Relaxed point defects in HgCuAlBe2Te5 (C222)

Each is one defect in a periodic cell, named by the atoms that it adds and removes. Nearby atoms may have rearranged, and its site needn't be the most stable one. Unless it was free, the lattice is the bulk crystal's, which may come from another functional.

One interstitial H atom (Al8Be16Cu8HHg8Te40, charge +1), relaxed in r2SCAN:
81
Lattice="-11.8872 0 0 -5.9436 0 11.8832 -2.9718 15.2369 -5.9416" pbc="T T T"
Hg -14.837 15.234 -5.921
Te -10.458 13.363 -4.535
Te -4.522 13.38 -4.521
Be -11.906 8.981 -2.994
Be -5.961 8.988 -2.987
Al -14.877 11.912 -2.987
Al -8.941 11.903 -2.984
Hg -11.932 15.187 -3.015
Te -10.398 4.922 -1.495
Te -4.447 4.924 -1.491
Te -13.389 7.628 -1.49
Te -7.446 7.634 -1.486
Te -10.438 10.331 -1.488
Te -4.494 10.341 -1.486
Te -7.396 13.389 -1.474
Te -13.347 13.371 -1.435
Hg -5.963 0.02 0.006
Cu -8.925 3.426 -0.04
Cu -2.984 3.434 -0.023
Be -11.9 6.266 -0.025
Be -5.953 6.275 -0.03
Be -14.876 8.996 -0.026
Be -8.925 9.001 -0.019
Cu -11.923 11.792 -0.034
Cu -5.97 11.831 -0.032
Hg -8.709 14.981 0.411
Te -10.327 1.891 1.444
Te -4.418 1.893 1.427
Te -13.409 4.928 1.445
Te -7.481 4.938 1.433
Te -10.42 7.642 1.442
Te -4.473 7.636 1.44
Te -16.417 13.373 1.413
Te -13.376 10.331 1.458
Te -7.425 10.347 1.452
Te -10.562 13.306 1.507
Al -11.909 3.351 2.938
Al -5.92 3.423 2.905
Be -14.863 6.3 2.942
Be -8.922 6.312 2.938
Be -5.953 8.989 2.943
Hg -2.956 0.026 2.954
Be -11.901 8.982 2.955
Al -14.879 11.917 2.952
Al -8.935 11.882 2.987
H -8.835 2.81 4.42
Te -10.423 4.968 4.439
Te -4.434 4.951 4.448
Te -7.31 1.797 4.494
Te -13.412 1.885 4.491
Te -13.387 7.639 4.461
Te -7.441 7.64 4.453
Te -16.383 10.344 4.453
Te -10.444 10.323 4.478
Te -19.28 13.38 4.479
Te -13.357 13.378 4.504
Hg -11.906 0.004 5.944
Cu -14.863 3.441 5.892
Cu -8.925 3.47 5.884
Be -5.948 6.283 5.911
Be -14.875 9.008 5.923
Be -8.929 8.994 5.93
Cu -17.856 11.824 5.917
Cu -11.906 11.832 5.924
Be -11.927 6.289 5.956
Te -16.29 1.91 7.361
Te -10.35 1.885 7.353
Te -13.421 4.92 7.395
Te -7.461 4.93 7.383
Te -16.362 7.639 7.387
Te -10.42 7.635 7.397
Te -19.311 10.342 7.394
Te -13.366 10.345 7.397
Hg -14.827 0.01 8.919
Al -5.972 3.347 8.903
Al -11.888 3.361 8.882
Be -14.878 6.289 8.893
Be -8.94 6.287 8.895
Hg -8.958 0.046 8.974
Te -13.409 1.892 10.421
Te -7.463 1.879 10.462

One interstitial H atom (Al8Be16Cu8HHg8Te40, charge -1), loosely relaxed in r2SCAN:
81
Lattice="-11.8872 0 0 -5.9436 0 11.8832 -2.9718 15.2369 -5.9416" pbc="T T T"
Hg -8.934 15.231 -5.928
Hg -2.986 15.209 -5.889
Te -10.472 13.375 -4.482
Te -4.463 13.319 -4.44
Be -11.879 8.939 -2.957
Hg -5.944 15.191 -2.97
Al -14.831 11.861 -2.851
Al -8.943 11.92 -2.945
Te -10.424 10.307 -1.456
Te -10.427 4.918 -1.429
Te -4.414 4.905 -1.448
Te -13.362 7.61 -1.429
Te -4.41 10.306 -1.417
Te -7.365 13.332 -1.409
Te -13.274 13.38 -1.391
Te -7.415 7.608 -1.335
Cu -8.949 3.446 0.005
Cu -2.975 3.395 0.036
Be -11.902 6.183 0.02
Be -5.891 6.235 0.039
Be -14.822 9.033 0.023
Be -8.946 8.978 0.034
Cu -11.862 11.803 0.036
Cu -5.893 11.777 0.014
Hg -14.855 15.223 0.02
Hg -8.862 15.212 0.049
Te -10.34 1.853 1.44
Te -4.417 1.849 1.467
Te -13.417 4.891 1.518
Te -7.427 4.895 1.479
Te -10.418 7.602 1.489
Te -4.431 7.621 1.491
Te -13.31 10.327 1.524
Te -7.414 10.323 1.48
Te -10.425 13.349 1.472
Te -16.407 13.38 1.458
Hg -8.919 0.026 3.011
Al -11.885 3.303 2.965
Al -5.932 3.33 2.997
Be -14.859 6.266 3.004
Be -8.891 6.262 2.957
Be -11.877 8.948 3.009
Be -5.956 8.954 2.961
Al -14.85 11.919 2.966
Al -8.898 11.889 3.007
Hg -11.873 15.22 2.985
Te -10.319 4.856 4.421
Te -16.41 10.362 4.421
Te -13.417 1.834 4.5
Te -7.431 1.853 4.541
Te -4.429 4.898 4.504
Te -13.37 7.605 4.495
Te -7.426 7.607 4.495
Te -10.411 10.317 4.504
Te -19.262 13.37 4.525
Te -13.322 13.372 4.519
Cu -14.884 3.346 5.942
Be -11.807 6.158 5.877
Be -14.927 9.056 5.874
Cu -11.849 11.849 5.945
Cu -8.881 3.402 5.962
Be -5.936 6.234 5.968
Be -8.914 8.978 5.971
Cu -17.845 11.808 5.966
Te -13.293 4.792 7.323
Te -13.448 10.424 7.33
Te -10.326 1.847 7.39
Te -16.321 1.879 7.446
Te -7.447 4.902 7.449
Te -10.404 7.566 7.378
Te -16.336 7.652 7.37
Te -19.289 10.318 7.447
H -13.374 7.6 7.637
Be -14.228 6.769 8.406
Be -12.524 8.436 8.398
Hg -14.839 0.02 8.941
Al -11.842 3.308 8.935
Be -8.909 6.28 8.933
Al -5.949 3.356 9.023
Te -7.498 1.829 10.488
Te -13.411 1.896 10.476

One interstitial H atom (Al8Be16Cu8HHg8Te40, atomic moments summing to 0.6 μB), loosely relaxed in r2SCAN:
81
Lattice="-11.8872 0 0 -5.9436 0 11.8832 -2.9718 15.2369 -5.9416" pbc="T T T"
Te -10.453 13.37 -4.515
Te -4.504 13.367 -4.492
Be -5.936 8.95 -2.973
Be -11.881 8.962 -3.004
Al -14.847 11.901 -2.98
Al -8.901 11.92 -2.986
Hg -11.907 15.22 -2.977
Te -10.381 4.904 -1.515
Te -4.422 4.911 -1.483
Te -13.368 7.611 -1.5
Te -7.419 7.598 -1.483
Te -10.414 10.325 -1.512
Te -4.477 10.327 -1.486
Te -13.318 13.349 -1.434
Te -7.389 13.396 -1.436
Be -8.895 9.005 -0.053
Hg -5.915 0.038 0.048
Cu -8.919 3.405 -0.041
Cu -2.963 3.407 -0.014
Be -5.93 6.24 -0.021
Be -11.877 6.252 -0.042
Be -14.851 8.981 -0.028
Cu -11.874 11.791 -0.027
Cu -5.944 11.83 -0.026
Hg -14.772 15.225 0.1
Te -10.347 1.861 1.408
Te -13.391 4.917 1.435
Te -7.445 4.901 1.428
Te -4.447 7.611 1.44
Te -10.394 7.657 1.397
Te -13.347 10.321 1.45
Te -7.381 10.314 1.445
Te -10.442 13.318 1.44
Te -16.383 13.355 1.439
Te -4.364 1.875 1.479
Al -11.864 3.357 2.921
Be -14.852 6.266 2.946
Be -8.869 6.342 2.865
Be -11.88 8.972 2.943
Be -5.928 8.954 2.944
Al -8.885 11.881 2.949
Al -5.952 3.334 2.963
Al -14.869 11.87 2.968
Hg -17.834 15.222 2.972
Hg -2.875 0.032 3.064
Hg -11.903 15.018 3.146
Te -10.379 5.052 4.326
Te -7.416 7.619 4.444
Te -7.517 1.888 4.495
Te -4.423 4.9 4.454
Te -13.378 7.63 4.454
Te -16.381 10.306 4.458
Te -10.406 10.317 4.453
Te -19.277 13.363 4.503
Te -13.299 1.897 4.552
Te -13.398 13.229 4.63
H -10.655 3.005 5.935
Cu -14.839 3.406 5.921
Cu -9.118 3.429 5.856
Be -5.95 6.23 5.907
Be -11.881 6.282 5.906
Be -14.867 8.978 5.927
Be -8.901 8.983 5.917
Cu -17.826 11.818 5.923
Hg -5.99 0.015 5.975
Cu -11.841 11.749 5.997
Te -7.494 4.876 7.345
Te -16.281 1.866 7.365
Te -13.361 4.901 7.379
Te -16.351 7.598 7.38
Te -10.395 7.622 7.383
Te -19.287 10.329 7.391
Te -13.353 10.292 7.428
Te -10.233 1.773 7.539
Al -11.868 3.337 8.909
Al -5.958 3.323 8.876
Be -14.845 6.258 8.879
Be -8.911 6.257 8.875
Te -13.395 1.86 10.426
Te -7.47 1.874 10.421
Hg -5.974 0.001 11.864
